Relaxed point defects in Sc9K2NaIn6Se18 (Cmcm)

Each is one defect in a periodic cell, named by the atoms that it adds and removes. Nearby atoms may have rearranged, and its site needn't be the most stable one. Unless it was free, the lattice is the bulk crystal's, which may come from another functional.

One Se vacancy (In12K4Na2Sc18Se35, charge +2), relaxed in r2SCAN+rVV10:
71
Lattice="-11.7165 0 0 -5.8582 10.1497 0 0 0 -15.0931" pbc="T T T"
Sc -5.848 3.379 -15.077
Sc -11.717 6.78 -15.066
Sc -13.663 10.136 -15.072
Sc -9.77 3.398 -15.028
Sc -1.967 3.379 -15.034
Se -11.708 2.198 -13.563
Se -13.7 5.67 -13.571
Se -9.704 5.688 -13.596
Se -5.897 5.675 -13.629
Se -15.652 9.029 -13.614
Se -7.789 2.243 -13.533
Se -3.942 2.225 -13.521
Se -11.706 9.048 -13.525
Na -5.878 1.124 -11.351
In -9.719 1.09 -11.326
K -11.702 4.528 -11.341
In -7.751 4.514 -11.321
In -3.949 4.541 -11.33
In -13.702 7.914 -11.302
K -5.918 7.927 -11.327
In -1.975 1.012 -11.085
In -9.674 7.973 -11.073
Se -3.903 2.216 -9.154
Se -11.73 2.213 -9.115
Se -7.783 2.245 -9.122
Se -13.691 5.67 -9.065
Se -9.738 5.695 -9.08
Se -11.679 9.03 -9.144
Se -5.858 5.645 -9.018
Se -15.611 9.016 -9.034
Se -7.806 9.01 -8.962
Sc -9.754 3.382 -7.615
Sc -5.853 3.383 -7.575
Sc -1.96 3.389 -7.595
Sc -11.723 6.773 -7.556
Sc -13.666 10.146 -7.578
Sc -11.689 -0.001 -7.519
Sc -3.904 0 -7.523
Sc -15.603 6.771 -7.512
Sc -7.809 6.753 -7.485
Se -9.726 1.144 -6.06
Se -1.961 1.141 -6.068
Se -11.705 4.51 -6.094
Se -7.836 4.47 -6.054
Se -3.882 4.467 -6.05
Se -5.853 1.112 -6.017
Se -13.628 7.921 -5.995
Se -9.791 7.903 -5.98
Se -5.855 7.919 -6.005
In -7.811 2.247 -3.983
In -3.88 2.243 -3.872
K -11.763 2.261 -3.753
In -9.858 5.638 -3.849
K -5.846 5.644 -3.765
In -15.604 9.013 -3.842
Na -11.707 9.014 -3.783
In -7.841 9.064 -3.773
In -13.642 5.641 -3.727
Se -9.655 1.179 -1.562
Se -5.917 1.152 -1.607
Se -7.835 4.391 -1.573
Se -13.628 7.915 -1.555
Se -11.721 4.521 -1.455
Se -3.882 4.484 -1.499
Se -9.725 7.947 -1.445
Se -5.922 7.962 -1.433
Se -1.979 1.043 -1.346
Sc -7.826 6.524 -0.183
Sc -11.496 0.141 -0.137
Sc -4.136 0.114 -0.104
Sc -15.6 6.768 -0.045

One Se vacancy (In12K4Na2Sc18Se35, charge -2, atomic moments summing to 1.1 μB), relaxed in r2SCAN+rVV10:
71
Lattice="-11.7165 0 0 -5.8582 10.1497 0 0 0 -15.0931" pbc="T T T"
Sc -13.599 3.381 -15.059
Sc -11.656 6.756 -15.063
Sc -13.597 10.13 -15.072
Sc -9.692 3.383 -14.994
Se -7.738 8.982 -13.717
Se -3.864 2.264 -13.647
Se -13.658 5.645 -13.576
Se -5.804 5.611 -13.592
Se -15.545 8.994 -13.588
Se -11.664 2.21 -13.537
Se -7.68 2.21 -13.512
Se -9.662 5.674 -13.543
In -11.326 9.057 -12.998
In -2.978 0.307 -11.466
In -9.751 1.096 -11.345
In -3.856 4.467 -11.34
K -11.692 4.555 -11.302
In -7.8 4.569 -11.302
K -5.885 7.942 -11.295
In -13.493 8.021 -11.332
Na -6.02 1.241 -10.982
Se -11.702 2.217 -9.07
Se -7.791 2.245 -9.01
Se -3.939 2.232 -9.005
Se -5.828 5.622 -9.001
Se -13.673 5.674 -9.025
Se -9.728 5.66 -9.024
Se -15.568 9.005 -9
Se -11.708 9.033 -8.956
Se -7.827 8.992 -8.94
Sc -13.647 3.363 -7.588
Sc -9.762 3.382 -7.566
Sc -5.84 3.376 -7.494
Sc -7.806 6.749 -7.5
Sc -15.583 6.766 -7.491
Sc -11.685 6.772 -7.528
Sc -17.557 10.144 -7.547
Sc -13.642 10.128 -7.48
Sc -9.755 10.13 -7.464
Se -11.708 4.504 -6.055
Se -9.735 1.121 -6.012
Se -1.928 1.135 -6.012
Se -7.819 4.481 -6.008
Se -3.849 4.485 -6.01
Se -5.832 7.904 -5.993
Se -5.848 1.108 -5.903
Se -13.629 7.882 -5.919
Se -9.765 7.869 -5.905
In -3.856 2.243 -3.789
K -11.63 2.287 -3.757
In -7.813 2.254 -3.775
In -9.769 5.604 -3.754
K -5.834 5.6 -3.759
In -15.609 9.033 -3.777
In -7.777 9.041 -3.753
In -13.604 5.629 -3.737
Na -11.693 9.015 -3.749
Se -5.822 1.082 -1.589
Se -9.74 7.869 -1.609
Se -9.654 1.136 -1.468
Se -1.854 1.146 -1.536
Se -7.781 4.463 -1.493
Se -3.827 4.499 -1.514
Se -13.571 7.897 -1.524
Se -5.786 7.886 -1.529
Se -11.62 4.498 -1.445
Sc -3.817 0.005 -0.123
Sc -5.798 3.355 -0.011
Sc -7.767 6.727 -0.03
Sc -15.556 6.755 -0.011
Sc -17.484 10.146 -0.004

One Se vacancy (In12K4Na2Sc18Se35, charge +1, atomic moments summing to 0.4 μB), relaxed in r2SCAN+rVV10:
71
Lattice="-11.7165 0 0 -5.8582 10.1497 0 0 0 -15.0931" pbc="T T T"
Sc -5.86 3.377 -15.065
Sc -11.715 6.78 -15.072
Sc -13.667 10.142 -15.057
Sc -9.76 3.392 -15.021
Sc -1.964 3.377 -15.041
Se -11.713 2.204 -13.556
Se -13.688 5.661 -13.573
Se -9.714 5.684 -13.589
Se -5.889 5.67 -13.614
Se -15.647 9.024 -13.599
Se -7.79 2.24 -13.51
Se -3.933 2.224 -13.51
Se -11.702 9.04 -13.509
In -2.006 0.972 -11.398
In -9.657 8.028 -11.379
In -9.74 1.086 -11.283
Na -5.878 1.12 -11.319
K -11.7 4.525 -11.316
In -7.754 4.53 -11.284
In -3.936 4.524 -11.302
In -13.686 7.911 -11.279
K -5.946 7.94 -11.345
Se -11.729 2.212 -9.098
Se -7.786 2.248 -9.115
Se -3.905 2.225 -9.142
Se -9.736 5.691 -9.065
Se -11.688 9.032 -9.141
Se -5.855 5.645 -9.01
Se -13.694 5.669 -9.049
Se -15.613 9.014 -9.026
Se -7.825 9.02 -8.989
Sc -9.763 3.388 -7.607
Sc -5.844 3.373 -7.567
Sc -1.957 3.375 -7.592
Sc -11.711 6.78 -7.561
Sc -13.655 10.139 -7.571
Sc -9.76 10.148 -7.553
Sc -15.606 6.773 -7.499
Sc -7.816 6.78 -7.506
Sc -5.859 10.145 -7.539
Se -9.733 1.134 -6.06
Se -1.972 1.136 -6.058
Se -11.71 4.518 -6.083
Se -7.83 4.485 -6.051
Se -5.851 1.107 -6.007
Se -3.88 4.47 -6.041
Se -13.631 7.918 -5.985
Se -9.793 7.909 -5.973
Se -5.857 7.919 -5.996
In -7.81 2.248 -3.952
In -3.887 2.237 -3.869
In -9.846 5.644 -3.878
K -11.746 2.261 -3.758
K -5.847 5.635 -3.761
In -15.604 9.021 -3.843
Na -11.717 9.036 -3.78
In -7.84 9.06 -3.774
In -13.637 5.645 -3.717
Se -9.703 1.147 -1.512
Se -5.869 1.123 -1.54
Se -7.828 4.446 -1.525
Se -11.712 4.516 -1.45
Se -3.884 4.482 -1.489
Se -13.628 7.918 -1.545
Se -9.75 7.926 -1.49
Se -5.893 7.941 -1.466
Se -1.971 1.08 -1.398
Sc -4.023 0.048 -0.063
Sc -11.586 0.079 -0.085
Sc -7.822 6.628 -0.128
Sc -15.603 6.77 -0.027

One Se vacancy (In12K4Na2Sc18Se35, charge -3, atomic moments summing to 0.6 μB), loosely relaxed in r2SCAN+rVV10:
71
Lattice="-11.7165 0 0 -5.8582 10.1497 0 0 0 -15.0931" pbc="T T T"
Sc -13.634 3.4 -15.031
Sc -9.763 3.383 -15.022
Sc -11.715 6.911 -14.853
Se -15.702 8.962 -13.686
Se -7.712 8.967 -13.688
Se -11.708 2.221 -13.566
Se -7.738 2.219 -13.575
Se -3.925 2.256 -13.6
Se -5.862 5.605 -13.636
Se -13.795 5.634 -13.53
Se -9.644 5.621 -13.532
In -10.438 8.69 -12.53
In -13.172 8.484 -12.173
In -9.334 0.713 -11.296
In -2.427 0.68 -11.33
In -7.816 4.509 -11.296
In -3.906 4.519 -11.28
K -11.712 4.571 -11.312
K -5.859 7.884 -11.281
Na -5.855 1.197 -11.1
Se -11.705 2.221 -9.043
Se -7.776 2.226 -9.021
Se -3.938 2.229 -9.017
Se -9.723 5.649 -9.034
Se -5.854 5.615 -8.96
Se -13.71 5.66 -9.036
Se -11.714 9.043 -8.956
Se -7.819 8.99 -8.953
Se -15.619 8.985 -8.94
Sc -13.639 3.372 -7.579
Sc -9.777 3.372 -7.567
Sc -11.709 6.782 -7.578
Sc -11.718 0.008 -7.518
Sc -5.853 3.354 -7.483
Sc -15.594 6.748 -7.473
Sc -7.833 6.751 -7.486
Sc -13.648 10.101 -7.496
Sc -9.773 10.107 -7.494
Se -11.713 4.523 -6.062
Se -9.746 1.123 -5.989
Se -1.959 1.138 -5.999
Se -7.837 4.471 -6.005
Se -3.866 4.461 -5.989
Se -5.863 7.91 -5.965
Se -5.857 1.09 -5.918
Se -13.633 7.866 -5.924
Se -9.792 7.863 -5.925
In -7.822 2.234 -3.802
In -3.902 2.207 -3.796
K -5.865 5.59 -3.767
In -15.61 9.019 -3.782
In -7.86 9.053 -3.77
K -11.704 2.338 -3.739
In -13.622 5.639 -3.692
In -9.826 5.636 -3.662
Na -11.733 9.013 -3.732
Se -5.861 7.902 -1.583
Se -5.859 1.034 -1.527
Se -9.727 1.132 -1.527
Se -1.946 1.162 -1.533
Se -7.83 4.465 -1.519
Se -3.866 4.47 -1.547
Se -13.605 7.881 -1.517
Se -9.819 7.888 -1.548
Se -11.693 4.608 -1.373
Sc -11.706 0.038 -0.062
Sc -3.833 0.014 -0.054
Sc -7.816 6.732 -0.061
Sc -3.908 6.729 -0.069
Sc -5.836 3.339 -0.012
Sc -13.705 10.144 -0.011

One Sc vacancy (In12K4Na2Sc17Se36, charge -3), relaxed in r2SCAN+rVV10:
71
Lattice="-11.7165 0 0 -5.8582 10.1497 0 0 0 -15.0931" pbc="T T T"
Sc -1.96 3.381 -15.089
Sc -13.66 10.141 -15.058
Sc -5.887 10.086 -15.063
Sc -9.706 3.459 -15.05
Se -11.723 2.24 -13.599
Se -3.939 2.222 -13.581
Se -9.8 5.637 -13.575
Se -5.775 5.576 -13.55
Se -13.674 5.661 -13.644
Se -15.598 9.018 -13.559
Se -7.84 9.068 -13.565
Se -7.78 2.251 -13.491
Se -11.696 9.042 -13.514
In -1.96 1.097 -11.571
In -3.904 4.505 -11.581
In -7.795 4.611 -11.567
In -9.689 7.829 -11.52
In -9.762 1.125 -11.25
Na -5.825 1.132 -11.256
K -11.783 4.492 -11.301
K -5.879 7.868 -11.325
In -13.642 7.873 -11.236
Se -11.705 2.228 -9.053
Se -7.788 2.242 -9.123
Se -3.932 2.237 -9.082
Se -15.595 9.015 -9.05
Se -11.712 9.043 -9.125
Se -5.833 5.622 -9.025
Se -13.688 5.673 -9.012
Se -9.747 5.651 -9.041
Se -7.817 9.025 -9.041
Sc -9.741 3.379 -7.56
Sc -5.861 3.368 -7.557
Sc -1.96 3.365 -7.582
Sc -9.76 10.142 -7.558
Sc -7.792 0.009 -7.548
Sc -11.691 6.781 -7.546
Sc -7.807 6.764 -7.523
Sc -3.91 6.772 -7.503
Sc -5.859 10.142 -7.531
Se -9.735 1.12 -6.088
Se -11.72 4.521 -6.056
Se -5.849 1.1 -6.007
Se -1.97 1.131 -6.049
Se -7.812 4.479 -6.048
Se -3.882 4.477 -6.021
Se -13.633 7.91 -6.006
Se -9.774 7.909 -6.004
Se -5.845 7.916 -6.013
In -13.622 5.683 -3.851
K -11.67 2.235 -3.796
In -3.937 2.195 -3.834
K -5.889 5.649 -3.757
Na -11.8 9.09 -3.804
In -9.74 5.694 -3.556
In -7.834 2.255 -3.497
In -15.627 9.048 -3.497
In -7.848 8.973 -3.541
Se -9.949 8.009 -1.712
Se -5.802 7.95 -1.55
Se -5.871 1.12 -1.506
Se -1.954 1.12 -1.513
Se -7.825 4.438 -1.532
Se -11.694 4.523 -1.511
Se -3.879 4.492 -1.528
Se -13.658 7.919 -1.499
Se -9.749 1.136 -1.428
Sc -5.886 3.425 -0.014
Sc -11.629 6.783 -0.005
Sc -3.95 6.774 -0.021
Sc -9.726 10.08 -0.014

One In vacancy (In11K4Na2Sc18Se36, charge -1), relaxed in r2SCAN+rVV10:
71
Lattice="-11.7165 0 0 -5.8582 10.1497 0 0 0 -15.0931" pbc="T T T"
Sc -7.807 0.018 -15.09
Sc -3.91 0 -15.091
Sc -5.862 3.364 -15.086
Sc -1.956 3.376 -15.057
Sc -11.688 6.779 -15.083
Sc -9.733 3.383 -15.041
Se -11.712 2.224 -13.561
Se -5.856 5.611 -13.632
Se -13.675 5.661 -13.596
Se -9.725 5.664 -13.596
Se -15.607 9.002 -13.613
Se -7.83 9.019 -13.601
Se -7.787 2.246 -13.535
Se -3.933 2.237 -13.535
Se -11.72 9.053 -13.54
In -9.68 1.129 -11.321
In -1.949 1.111 -11.321
Na -5.91 1.213 -11.327
K -11.643 4.522 -11.323
In -4.001 4.529 -11.308
In -9.75 7.847 -11.312
K -5.897 7.813 -11.321
In -13.661 7.913 -11.33
Se -11.705 2.223 -9.088
Se -7.79 2.248 -9.107
Se -3.929 2.237 -9.111
Se -13.68 5.666 -9.054
Se -9.723 5.668 -9.052
Se -11.714 9.049 -9.107
Se -5.856 5.607 -9.019
Se -15.603 9.006 -9.038
Se -7.839 9.024 -9.042
Sc -7.803 0.014 -7.563
Sc -9.736 3.384 -7.604
Sc -5.866 3.363 -7.559
Sc -1.951 3.375 -7.593
Sc -11.692 6.776 -7.563
Sc -17.568 10.14 -7.555
Sc -7.809 6.758 -7.535
Sc -3.908 6.752 -7.522
Sc -9.778 10.148 -7.548
Se -9.749 1.127 -6.059
Se -1.968 1.127 -6.076
Se -11.713 4.513 -6.079
Se -5.859 1.104 -5.979
Se -7.829 4.482 -6.04
Se -3.872 4.466 -6.042
Se -13.636 7.906 -5.986
Se -9.771 7.908 -5.975
Se -5.859 7.918 -6.013
In -7.832 2.246 -3.767
In -3.903 2.221 -3.781
K -11.731 2.262 -3.78
In -13.638 5.641 -3.773
In -9.814 5.624 -3.775
K -5.852 5.622 -3.779
In -15.62 9.039 -3.781
Na -11.716 9.044 -3.777
In -7.829 9.062 -3.772
Se -5.849 1.104 -1.573
Se -13.628 7.912 -1.572
Se -9.774 7.92 -1.581
Se -9.75 1.133 -1.502
Se -1.965 1.13 -1.481
Se -11.707 4.516 -1.477
Se -7.824 4.488 -1.509
Se -3.876 4.47 -1.517
Se -5.857 7.92 -1.541
Sc -7.811 6.759 -0.017
Sc -3.901 6.754 -0.034
Sc -17.568 10.143 0

One interstitial Se atom (In12K4Na2Sc18Se37, charge -2), loosely relaxed in r2SCAN+rVV10:
73
Lattice="-11.7165 0 0 -5.8582 10.1497 0 0 0 -15.0931" pbc="T T T"
Sc -5.985 3.354 -14.594
Se -8.187 2.046 -13.859
Se -9.808 5.621 -13.729
Se -13.66 5.694 -13.714
Se -5.836 5.888 -13.687
Se -15.588 9.008 -13.732
Se -11.781 9.04 -13.662
Se -3.77 2.139 -13.584
Se -11.744 2.243 -13.643
Se -7.846 9.019 -13.646
Se -6.317 3.195 -11.799
In -13.637 7.836 -11.469
In -1.87 1.17 -11.418
In -9.463 1.219 -11.28
K -11.753 4.543 -11.343
In -7.659 5.381 -11.343
In -9.537 7.762 -11.332
K -5.706 8.128 -11.319
Na -5.426 0.643 -11.205
In -3.959 4.425 -11.243
Se -11.682 2.239 -9.06
Se -3.877 2.225 -9.057
Se -9.78 5.618 -8.961
Se -13.633 5.686 -8.954
Se -5.803 5.653 -8.996
Se -15.545 9.036 -8.975
Se -11.726 9.012 -8.998
Se -7.835 9.007 -9.034
Se -7.844 2.219 -8.921
Sc -7.782 0.006 -7.458
Sc -5.846 3.343 -7.543
Sc -13.644 3.378 -7.548
Sc -9.761 3.356 -7.485
Sc -15.57 6.788 -7.48
Sc -11.713 6.778 -7.463
Sc -7.816 6.758 -7.506
Sc -17.559 10.144 -7.55
Sc -9.771 10.139 -7.517
Se -1.961 1.11 -6.065
Se -3.891 4.471 -6.06
Se -9.769 1.095 -5.976
Se -11.726 4.53 -5.98
Se -7.799 4.493 -6.027
Se -5.865 7.906 -6.025
Se -5.822 1.111 -5.929
Se -13.626 7.897 -5.897
Se -9.747 7.899 -5.938
K -11.805 2.254 -3.824
In -9.743 5.595 -3.751
K -5.839 5.605 -3.769
In -15.687 9.015 -3.817
Na -11.71 9.072 -3.782
In -7.811 9.068 -3.819
In -7.812 2.287 -3.679
In -3.931 2.281 -3.66
In -13.777 5.572 -3.744
Se -9.838 1.077 -1.703
Se -13.638 7.874 -1.732
Se -9.793 7.931 -1.658
Se -1.992 1.117 -1.552
Se -11.787 4.541 -1.627
Se -5.889 7.936 -1.607
Se -5.85 1.189 -1.523
Se -7.782 4.477 -1.463
Se -4.008 4.432 -1.415
Sc -9.847 3.384 -0.155
Sc -13.703 10.107 -0.199
Sc -15.598 6.789 -0.14
Sc -11.735 6.792 -0.103
Sc -7.848 6.783 -0.104
Sc -9.792 10.144 -0.057
Sc -5.871 10.144 -0.063
Sc -1.988 3.376 -0.042

One interstitial Se atom (In12K4Na2Sc18Se37, charge -1, atomic moments summing to 0.7 μB), loosely relaxed in r2SCAN+rVV10:
73
Lattice="-11.7165 0 0 -5.8582 10.1497 0 0 0 -15.0931" pbc="T T T"
Sc -5.944 3.359 -14.698
Se -8.146 2.075 -13.796
Se -9.794 5.636 -13.708
Se -13.689 5.68 -13.659
Se -5.845 5.87 -13.704
Se -15.576 9.013 -13.715
Se -3.752 2.146 -13.582
Se -11.732 2.245 -13.635
Se -11.755 9.044 -13.636
Se -7.831 9.015 -13.642
Se -6.378 3.143 -11.925
In -13.621 7.887 -11.463
In -1.848 1.122 -11.433
In -7.709 5.386 -11.367
K -11.727 4.537 -11.344
In -9.556 7.8 -11.312
K -5.707 8.097 -11.32
Na -5.417 0.639 -11.19
In -9.545 1.178 -11.203
In -4.042 4.381 -11.176
Se -11.686 2.235 -9.066
Se -3.886 2.224 -9.073
Se -7.838 2.227 -8.957
Se -9.785 5.629 -8.97
Se -5.818 5.639 -9.003
Se -13.68 5.665 -9.02
Se -15.555 9.036 -8.979
Se -11.727 9.007 -9.004
Se -7.832 9.004 -9.03
Sc -13.656 3.37 -7.56
Sc -7.785 0.01 -7.472
Sc -5.854 3.339 -7.528
Sc -9.762 3.361 -7.502
Sc -15.587 6.78 -7.488
Sc -11.729 6.773 -7.491
Sc -7.828 6.764 -7.497
Sc -17.563 10.146 -7.546
Sc -9.769 10.13 -7.516
Se -1.963 1.115 -6.065
Se -3.886 4.467 -6.056
Se -9.763 1.106 -5.993
Se -11.738 4.531 -6.01
Se -7.806 4.49 -6.028
Se -5.858 7.911 -6.014
Se -5.824 1.108 -5.942
Se -13.646 7.888 -5.916
Se -9.768 7.891 -5.949
K -11.767 2.259 -3.811
In -13.749 5.582 -3.768
In -9.755 5.615 -3.762
K -5.838 5.606 -3.771
In -15.667 9.05 -3.819
Na -11.71 9.067 -3.785
In -7.824 9.071 -3.808
In -7.794 2.281 -3.691
In -3.919 2.269 -3.666
Se -13.63 7.881 -1.71
Se -9.775 1.103 -1.627
Se -11.782 4.552 -1.599
Se -9.808 7.927 -1.647
Se -5.875 7.947 -1.614
Se -1.97 1.121 -1.55
Se -5.84 1.183 -1.515
Se -7.793 4.483 -1.477
Se -3.975 4.447 -1.438
Sc -13.666 10.08 -0.164
Sc -9.86 3.424 -0.135
Sc -15.603 6.791 -0.126
Sc -11.744 6.79 -0.069
Sc -7.844 6.796 -0.12
Sc -9.766 10.145 -0.056
Sc -1.983 3.376 -0.031
Sc -5.858 10.145 -0.049

One interstitial K atom (In12K5Na2Sc18Se36, charge +1), relaxed in r2SCAN+rVV10:
73
Lattice="-11.7165 0 0 -5.8582 10.1497 0 0 0 -15.0931" pbc="T T T"
Se -5.766 5.55 -13.775
Se -7.706 2.173 -13.716
Se -3.841 2.19 -13.734
Se -13.585 5.6 -13.672
Se -9.672 5.595 -13.672
Se -11.616 2.191 -13.589
Se -15.49 8.943 -13.635
Se -7.773 8.936 -13.627
Se -11.632 8.99 -13.569
In -5.742 3.349 -12.083
In -13.628 7.786 -11.501
In -9.646 7.761 -11.484
In -9.612 1.111 -11.401
K -1.934 1.09 -11.366
K -5.768 7.785 -11.376
K -11.624 4.538 -11.329
Na -5.911 0.587 -11.061
In -7.967 4.671 -10.82
In -3.597 4.746 -10.773
Se -11.628 2.21 -9.104
Se -7.735 2.231 -9.078
Se -3.839 2.242 -9.081
Se -15.511 8.966 -9.061
Se -7.771 8.959 -9.061
Se -5.779 5.615 -8.989
Se -11.629 8.93 -8.999
Se -13.539 5.66 -8.892
Se -9.732 5.654 -8.898
Sc -17.496 10.104 -7.607
Sc -13.563 3.309 -7.519
Sc -9.712 3.306 -7.521
Sc -5.774 3.32 -7.509
Sc -13.589 10.11 -7.548
Sc -9.681 10.12 -7.545
Sc -15.531 6.79 -7.44
Sc -11.639 6.792 -7.37
Sc -7.755 6.787 -7.449
Se -9.682 1.055 -6.063
Se -1.871 1.065 -6.067
Se -5.78 1.073 -5.991
Se -11.638 4.464 -6.001
Se -7.755 4.452 -6.038
Se -3.796 4.451 -6.031
Se -5.782 7.916 -6.009
Se -13.596 7.921 -5.91
Se -9.68 7.919 -5.903
In -3.798 2.167 -3.858
K -11.641 2.176 -3.783
In -7.772 2.178 -3.846
In -13.561 5.592 -3.793
In -9.726 5.574 -3.791
K -5.778 5.616 -3.81
Na -11.641 8.995 -3.779
In -15.575 9.014 -3.743
In -7.718 9.038 -3.735
Se -5.763 1.002 -1.69
Se -7.78 4.442 -1.613
Se -3.75 4.444 -1.626
Se -13.545 7.852 -1.624
Se -9.699 7.855 -1.627
Se -9.675 1.049 -1.52
Se -1.864 1.053 -1.507
Se -11.628 4.473 -1.549
Se -5.77 7.864 -1.54
Sc -5.764 3.298 -0.294
Sc -13.551 3.332 -0.056
Sc -15.489 6.71 -0.105
Sc -7.767 6.712 -0.095
Sc -13.566 10.069 -0.085
Sc -9.688 10.069 -0.08
Sc -9.702 3.326 -0.049
Sc -11.627 6.72 -0.048
Sc -17.485 10.084 -0.007

One interstitial Na atom (In12K4Na3Sc18Se36, charge +1), loosely relaxed in r2SCAN+rVV10:
73
Lattice="-11.7165 0 0 -5.8582 10.1497 0 0 0 -15.0931" pbc="T T T"
Sc -13.642 3.414 -15.062
Se -9.764 5.638 -13.765
Se -11.656 2.262 -13.56
Se -7.785 2.289 -13.603
Se -13.651 5.71 -13.594
Se -5.84 5.675 -13.641
Se -15.54 9.047 -13.628
Se -11.679 9.026 -13.59
Se -7.746 9.039 -13.601
Se -3.86 2.285 -13.526
In -9.141 7.273 -11.742
Na -5.993 1.887 -11.476
In -3.841 4.612 -11.454
In -9.601 1.129 -11.39
Na -1.566 1.29 -11.415
K -11.64 4.615 -11.329
K -5.68 7.928 -11.3
In -13.548 8.035 -11.342
In -7.681 4.663 -10.936
In -9.932 9.868 -10.871
Se -11.688 2.259 -9.136
Se -7.747 2.302 -9.097
Se -3.884 2.256 -9.086
Se -13.652 5.711 -9.049
Se -9.726 5.688 -8.975
Se -5.823 5.68 -8.994
Se -11.704 9.022 -8.969
Se -15.538 9.074 -9.002
Se -7.783 9.084 -9.025
Sc -11.665 0.053 -7.551
Sc -13.635 3.418 -7.6
Sc -9.75 3.397 -7.563
Sc -7.773 0.04 -7.5
Sc -5.798 3.402 -7.513
Sc -15.555 6.823 -7.498
Sc -11.703 6.772 -7.471
Sc -7.787 6.816 -7.465
Sc -3.867 0.033 -7.402
Se -11.694 4.528 -6.051
Se -3.828 4.519 -6.053
Se -9.704 1.169 -6.041
Se -1.915 1.183 -6.045
Se -7.797 4.512 -6.046
Se -5.822 7.966 -6.019
Se -5.824 1.161 -5.947
Se -13.612 7.949 -5.945
Se -9.746 7.922 -5.918
K -11.691 2.281 -3.766
In -7.781 2.292 -3.766
In -13.627 5.645 -3.751
In -9.768 5.637 -3.762
K -5.795 5.658 -3.795
In -15.603 9.069 -3.797
Na -11.689 9.087 -3.753
In -7.784 9.111 -3.761
In -3.843 2.283 -3.74
Se -5.791 1.141 -1.562
Se -13.625 7.942 -1.613
Se -9.74 7.964 -1.607
Se -5.806 7.957 -1.56
Se -9.701 1.129 -1.533
Se -1.923 1.16 -1.464
Se -11.707 4.543 -1.51
Se -7.765 4.504 -1.539
Se -3.839 4.521 -1.502
Sc -9.723 3.35 -0.054
Sc -11.721 6.831 -0.094
Sc -7.761 6.8 -0.119
Sc -11.648 0.024 -0.013
Sc -7.741 0.018 -0.02
Sc -3.873 0.031 -0.007
Sc -5.8 3.401 -0.005
Sc -15.582 6.802 -0.043

One interstitial Sc atom (In12K4Na2Sc19Se36, charge +3), relaxed in r2SCAN+rVV10:
73
Lattice="-11.7165 0 0 -5.8582 10.1497 0 0 0 -15.0931" pbc="T T T"
Se -13.668 5.675 -13.651
Se -15.588 9.011 -13.677
Se -11.728 2.221 -13.586
Se -5.653 5.686 -13.644
Se -9.895 5.77 -13.643
Se -11.721 9.04 -13.604
Se -7.827 9.033 -13.618
Se -7.731 2.045 -13.545
Se -3.898 2.211 -13.549
Sc -7.793 4.512 -13.298
In -13.658 7.92 -11.411
In -9.762 1.037 -11.252
Na -5.809 1.087 -11.314
K -11.737 4.521 -11.331
In -3.842 4.506 -11.291
K -5.835 7.913 -11.333
In -9.788 7.961 -11.299
In -1.949 1.108 -11.25
In -7.779 4.542 -10.44
Se -11.707 2.231 -9.08
Se -7.795 2.213 -9.092
Se -3.948 2.24 -9.117
Se -11.724 9.045 -9.099
Se -5.821 5.643 -9.001
Se -13.69 5.68 -9.048
Se -9.774 5.676 -9.027
Se -15.597 9.015 -9.028
Se -7.838 9.013 -9.049
Sc -3.916 0.002 -7.556
Sc -1.972 3.38 -7.598
Sc -5.861 10.142 -7.557
Sc -5.818 3.341 -7.495
Sc -9.794 3.357 -7.531
Sc -15.568 6.796 -7.486
Sc -11.762 6.813 -7.537
Sc -7.827 6.819 -7.477
Sc -13.662 10.103 -7.524
Se -1.974 1.132 -6.095
Se -11.717 4.54 -6.071
Se -7.825 4.49 -6.102
Se -9.729 1.123 -6.042
Se -5.874 1.104 -5.974
Se -3.885 4.491 -6.041
Se -13.64 7.912 -5.968
Se -9.797 7.897 -5.972
Se -5.857 7.905 -6.017
In -7.842 2.298 -3.887
In -13.679 5.615 -3.87
In -9.771 5.584 -3.926
In -15.666 9.029 -3.866
In -3.877 2.212 -3.831
K -11.755 2.252 -3.813
Na -11.714 9.047 -3.836
In -7.834 9.099 -3.844
K -5.958 5.563 -3.746
Se -5.841 1.07 -1.651
Se -13.638 7.919 -1.701
Se -9.818 7.941 -1.668
Se -9.743 1.086 -1.575
Se -3.837 4.498 -1.583
Se -11.757 4.555 -1.564
Se -5.833 7.926 -1.592
Se -1.962 1.132 -1.512
Se -7.802 4.479 -1.149
Sc -5.624 3.22 -0.167
Sc -9.995 3.263 -0.173
Sc -7.863 7.02 -0.216
Sc -15.516 6.819 -0.128
Sc -11.799 6.846 -0.109
Sc -13.661 10.068 -0.105
Sc -3.897 0.005 -0.043
Sc -1.957 3.364 0
Sc -5.863 10.145 -0.034
